Relaxed structures: Im-3m W(110) on P42/mnm IrO2(100)

2 cells of W(110) on 1 of IrO2(100), with [001] along [001]; the film is strained by +0.1% and +0.0% in the plane and +0.1% along its normal. The learned potential PET-MAD placed the film on the substrate, for up to three pairs of terminations. DFT then relaxed up to 6 Å on each side of the interface, with the rest of the substrate held and the rest of the film rigid, and the same atoms of each slab alone.

The interface (Ir6O12W12), relaxed in r2SCAN+rVV10:
30
Lattice="3.1588 0 0 0 4.4701 0 0 0 40.32" pbc="T T F"
O 3.157 1.662 7.378
Ir 1.576 2.199 8.38
O 3.156 3.123 9.229
O 1.58 0.891 9.779
Ir 0 0.009 10.622
O 1.58 3.613 11.493
O 3.158 1.378 12.012
Ir 1.579 2.235 12.879
O 0 3.09 13.734
O 1.579 0.855 14.259
Ir 3.157 4.468 15.117
O 1.577 3.589 15.94
O 3.152 1.352 16.523
Ir 1.57 2.251 17.348
O 3.15 3.177 18.127
O 1.579 0.932 18.831
Ir 0.01 0.052 19.682
O 1.555 3.318 20.412
W 0.23 2.244 21.8
W 1.703 0.185 21.933
W 0.123 0.159 24.11
W 1.723 2.411 24.051
W 1.709 0.179 26.31
W 0.144 2.411 26.322
W 0.132 0.187 28.55
W 1.712 2.422 28.55
W 1.714 0.185 30.777
W 0.135 2.42 30.777
W 0.141 0.182 32.929
W 1.721 2.417 32.929

The strained slab of Im-3m W(110) alone (W12), relaxed in r2SCAN+rVV10:
12
Lattice="3.1588 0 0 0 4.4701 0 0 0 24" pbc="T T F"
W 1.68 0.171 6.491
W 0.099 2.406 6.49
W 0.098 0.171 8.65
W 1.677 2.406 8.65
W 1.677 0.172 10.888
W 0.097 2.407 10.888
W 0.096 0.172 13.12
W 1.676 2.407 13.12
W 1.679 0.17 15.348
W 0.099 2.405 15.348
W 0.105 0.168 17.5
W 1.685 2.403 17.5
